Relaxed crystal structures

Ge2S3F2 (P-3c1), relaxed in r2SCAN+rVV10:
{"group": "P-3c1", "cell": {"a": 6.116, "c": 9.572}, "sites": [["Ge", "4d", "1/3", "2/3", 0.1947], ["S", "6f", 0.3002, 0, 0.25], ["F", "4d", "1/3", "2/3", 0.0129]]}

Ge2S3F2 (R3c), relaxed in r2SCAN+rVV10:
{"group": "R3c", "cell": {"a": 12.019, "c": 15.441}, "sites": [["Ge", "6a", 0, 0, 0.1386], ["Ge", "18b", 0.1709, 0.1461, 0.9632], ["S", "18b", 0.1924, 0.1623, 0.1059], ["S", "18b", 0.0275, 0.1914, 0.9089], ["F", "6a", 0, 0, 0.25], ["F", "18b", 0.313, 0.2737, 0.9267]]}

Ge2S3F2 (C2221), relaxed in r2SCAN+rVV10:
{"group": "C222_1", "cell": {"a": 5.286, "b": 20.182, "c": 5.314}, "sites": [["Ge", "4b", 0.5, 0.0588, 0.25], ["Ge", "4b", 0, 0.1721, 0.25], ["S", "4a", 0.7523, 0, 0], ["S", "8c", 0.7428, 0.1189, 0.5042], ["F", "8c", 0.1667, 0.2214, 0.4548]]}

Ge2S3F2 (C2221), relaxed in r2SCAN+rVV10:
{"group": "C222_1", "cell": {"a": 5.399, "b": 97.042, "c": 5.416}, "sites": [["Ge", "4b", 0.5, 0.012, 0.25], ["Ge", "4b", 0, 0.0362, 0.25], ["Ge", "4b", 0, 0.0603, 0.75], ["Ge", "4b", 0.5, 0.0844, 0.75], ["Ge", "4b", 0.5, 0.1085, 0.25], ["Ge", "4b", 0, 0.1327, 0.25], ["Ge", "4b", 0, 0.1567, 0.75], ["Ge", "4b", 0.5, 0.18, 0.75], ["Ge", "4b", 0, 0.2105, 0.25], ["Ge", "4b", 0.5, 0.2368, 0.75], ["S", "4a", 0.7451, 0, 0], ["S", "8c", 0.75, 0.0241, 0.4945], ["S", "8c", 0.245, 0.0482, 0.5], ["S", "8c", 0.25, 0.0723, 0.9945], ["S", "8c", 0.745, 0.0965, 0], ["S", "8c", 0.7501, 0.1206, 0.4943], ["S", "8c", 0.2451, 0.1447, 0.501], ["S", "8c", 0.2462, 0.1689, 0.9977], ["F", "8c", 0.663, 0.1904, 0.9497], ["F", "8c", 0.1677, 0.2004, 0.0577], ["F", "8c", 0.1938, 0.2204, 0.4193], ["F", "8c", 0.6906, 0.2267, 0.5815], ["F", "8c", 0.6692, 0.247, 0.9392]]}

GeF4 (Cmce), no spin, relaxed in r2SCAN+rVV10:
{"group": "Cmce", "cell": {"a": 8.265, "b": 5.248, "c": 5.249}, "sites": [["Ge", "4a", 0, 0, 0], ["F", "8d", 0.2049, 0, 0], ["F", "8f", 0, 0.2053, 0.2947]]}

Ge2S3F2 (C2221), relaxed in r2SCAN+rVV10:
{"group": "C222_1", "cell": {"a": 5.269, "b": 95.549, "c": 5.298}, "sites": [["Ge", "4b", 0.5, 0.0125, 0.25], ["Ge", "4b", 0, 0.0377, 0.25], ["Ge", "4b", 0, 0.0628, 0.75], ["Ge", "4b", 0.5, 0.0879, 0.75], ["Ge", "4b", 0.5, 0.113, 0.25], ["Ge", "4b", 0, 0.1382, 0.25], ["Ge", "4b", 0, 0.1632, 0.75], ["Ge", "4b", 0.5, 0.1871, 0.75], ["Ge", "8c", 0.2496, 0.2273, 0.0006], ["S", "4a", 0.7518, 0, 0], ["S", "8c", 0.75, 0.0251, 0.5009], ["S", "8c", 0.2518, 0.0502, 0.5], ["S", "8c", 0.25, 0.0754, 1.0009], ["S", "8c", 0.7518, 0.1005, -0.0001], ["S", "8c", 0.7503, 0.1256, 0.5007], ["S", "8c", 0.2527, 0.1506, 0.5017], ["S", "8c", 0.2416, 0.176, 0.0052], ["F", "8c", 0.6635, 0.1976, 0.9583], ["F", "8c", 0.1725, 0.2101, 0.003], ["F", "8c", 0.3266, 0.2445, 0.9996], ["F", "4b", 0.5, 0.2238, 0.25], ["F", "4b", 0, 0.2307, 0.75], ["F", "4b", 0.5, 0.2238, 0.75], ["F", "4b", 0, 0.2309, 0.25]]}

Ge2S3F2 (C2/c), relaxed in r2SCAN+rVV10:
{"group": "C2/c", "cell": {"a": 11.046, "b": 5.027, "c": 10.635, "beta": 101.33}, "sites": [["Ge", "8f", 0.8395, 0.4564, 0.2074], ["S", "4e", 0, 0.7244, 0.25], ["S", "8f", 0.6739, 0.6981, 0.1275], ["F", "8f", 0.8613, 0.2523, 0.0822]]}

Ge2S3F2 (P2), relaxed in r2SCAN+rVV10:
{"group": "P2", "cell": {"a": 9.276, "b": 5.406, "c": 29.385, "beta": 82.52}, "sites": [["Ge", "2e", 0.1049, 0.5, 0.0471], ["Ge", "2e", 0.3564, -0.0001, 0.0471], ["Ge", "2e", 0.5658, 0, 0.1412], ["Ge", "2e", 0.8179, 0.4993, 0.1413], ["Ge", "2e", 0.0286, 0.4997, 0.2355], ["Ge", "2e", 0.277, 0.0002, 0.2351], ["Ge", "2e", 0.4962, 0.0016, 0.3252], ["Ge", "2e", 0.7326, 0.4943, 0.3259], ["Ge", "1b", 0, 0.6646, 0.5], ["Ge", "1d", 0.5, 0.6661, 0.5], ["Ge", "2e", 0.2489, 0.1647, 0.5007], ["S", "1a", 0, 0.7443, 0], ["S", "1c", 0.5, 0.7556, 0], ["S", "2e", 0.2494, 0.2499, 0.0016], ["S", "2e", 0.2118, 0.7499, 0.0926], ["S", "2e", 0.9608, 0.2553, 0.0939], ["S", "2e", 0.4618, 0.2444, 0.094], ["S", "2e", 0.7107, 0.7497, 0.0959], ["S", "2e", 0.9232, 0.7426, 0.1883], ["S", "2e", 0.4208, 0.7564, 0.188], ["S", "2e", 0.171, 0.2499, 0.1894], ["S", "2e", 0.6731, 0.2496, 0.1868], ["S", "2e", 0.1345, 0.7502, 0.281], ["S", "2e", 0.8918, 0.2555, 0.2845], ["S", "2e", 0.3768, 0.2457, 0.283], ["S", "2e", 0.6342, 0.747, 0.2796], ["S", "2e", 0.5956, 0.2448, 0.3728], ["F", "2e", 0.8102, 0.6752, 0.3647], ["F", "2e", 0.3781, 0.8231, 0.3618], ["F", "2e", 0.9336, 0.6646, 0.449], ["F", "2e", 0.4326, 0.6661, 0.4492], ["F", "2e", 0.8598, 0.1658, 0.4484], ["F", "2e", 0.3586, 0.164, 0.4498], ["F", "2e", 0.1343, 0.4137, 0.4776], ["F", "2e", 0.1343, 0.9154, 0.4777], ["F", "2e", 0.6348, 0.4163, 0.4772], ["F", "2e", 0.6344, 0.9154, 0.4769]]}

Ge2S3F2 (Pnma), relaxed in r2SCAN+rVV10:
{"group": "Pnma", "cell": {"a": 10.617, "b": 10.872, "c": 5.049}, "sites": [["Ge", "8d", 0.1896, 0.0901, 0.2051], ["S", "4c", 0.2097, 0.25, 0.4701], ["S", "8d", 0.1427, 0.9258, 0.4476], ["F", "8d", 0.0589, 0.1115, 1.0057]]}

Ge2S3F2 (C2221), relaxed in r2SCAN+rVV10:
{"group": "C222_1", "cell": {"a": 5.089, "b": 12.325, "c": 10.005}, "sites": [["Ge", "8c", 0.2523, 0.0942, 0.1345], ["S", "4a", 0.5085, 0, 0], ["S", "4b", 0, 0.9819, 0.25], ["S", "4b", 0.5, 0.2073, 0.25], ["F", "8c", 0.049, 0.1811, 0.0464]]}

Ge2S3F2 (P21/c), relaxed in r2SCAN+rVV10:
{"group": "P2_1/c", "cell": {"a": 6.242, "b": 10.409, "c": 10.98, "beta": 124.1}, "sites": [["Ge", "4e", 0.183, 0.1967, 0.2518], ["Ge", "4e", 0.1792, 0.7449, 0.6181], ["S", "4e", 0.1821, 0.6306, 0.449], ["S", "4e", 0.1868, 0.157, 0.4498], ["S", "4e", 0.4783, 0.6051, 0.2255], ["F", "4e", 0.2164, 0.1388, 0.738], ["F", "4e", 0.2308, 0.6317, 0.7488]]}

Ge2S3F2 (P21/c), relaxed in r2SCAN:
{"group": "P2_1/c", "cell": {"a": 6.283, "b": 10.904, "c": 11.132, "beta": 123.93}, "sites": [["Ge", "4e", 0.1883, 0.2012, 0.2529], ["Ge", "4e", 0.1765, 0.7455, 0.6161], ["S", "4e", 0.1721, 0.6385, 0.4454], ["S", "4e", 0.1869, 0.1633, 0.447], ["S", "4e", 0.4732, 0.6104, 0.2195], ["F", "4e", 0.2253, 0.1423, 0.7397], ["F", "4e", 0.2367, 0.6352, 0.7443]]}
